LaIrNbO6 (P312)

LaIrNbO6 was built from LaIrSbO6 (P312; itself a constructed crystal) by replacing Sb by Nb.

We optimised the atoms and lattice with plane-wave PBEsol in our DFT code, keeping the symmetry. For comparison we relaxed it with the machine-learned potential SevenNet-0 and r2SCAN (our DFT code).

Computing times, on virtual CPUs of a shared Intel Xeon server
Method | k-points | One run
PBEsol (our DFT code) | 7×7×6 | 96 s on 2 CPUs
r2SCAN (our DFT code) | 7×7×6 | 3.1 min on 1 CPU
HSE06 (VASP) | 4×4×3 | not given
SevenNet-0 | n/a | under 1 s on 1 CPU
One run is the wall time to compute the 9-atom cell from scratch, at fixed geometry with those k-points, plus any analysis of its bands, orbitals and charges, which differs between methods.

A machine-learned potential finds that this structure, once disturbed, distorts and gains at least 11 meV per atom. The density of states is a broadened average over interpolated bands, and can be 20% or more from the value at the Fermi level itself. Bulk LaIrNbO6 was computed with parallel spins. At its relaxed geometry under PBEsol, the lower of two antiparallel starts ends about 20 meV per magnetic atom higher, and no other order was tried.

Formation energy (eV/atom): PBEsol gives −2.263, SevenNet-0 gives −2.255, r2SCAN gives −2.427
Spin moment per atom (μB): PBEsol gives 0.11, r2SCAN gives 0.11
Volume per atom (Å³): PBEsol gives 13.65, SevenNet-0 gives 14.09, r2SCAN gives 13.88
Bulk modulus (GPa): SevenNet-0 gives 114
Density of states at E_F (states/eV per atom): PBEsol gives 0.66, r2SCAN gives 0.60

It has no band gap in PBEsol, and the states at the Fermi level are mainly Ir d and O p. The hybrid HSE06 in our DFT code has no result, as its electronic state failed the program's own checks.

At 0 K, PBEsol finds it unstable, with imaginary vibration at the zone centre (down to 136i cm⁻¹).

The crystal is trigonal (P312). Its primitive cell in fractional coordinates:
a, b, c = 5.194, 5.194, 5.259 Å; α, β, γ = 90°, 90°, 120°
O 0.999 0.3613 0.2886
O 0.6387 0.6378 0.2886
O 0.3622 0.001 0.2886
O 0.6387 0.001 0.7114
O 0.3622 0.3613 0.7114
O 0.999 0.6378 0.7114
Nb 0.6667 0.3333 0.5
La 0 0 0
Ir 0.3333 0.6667 0.5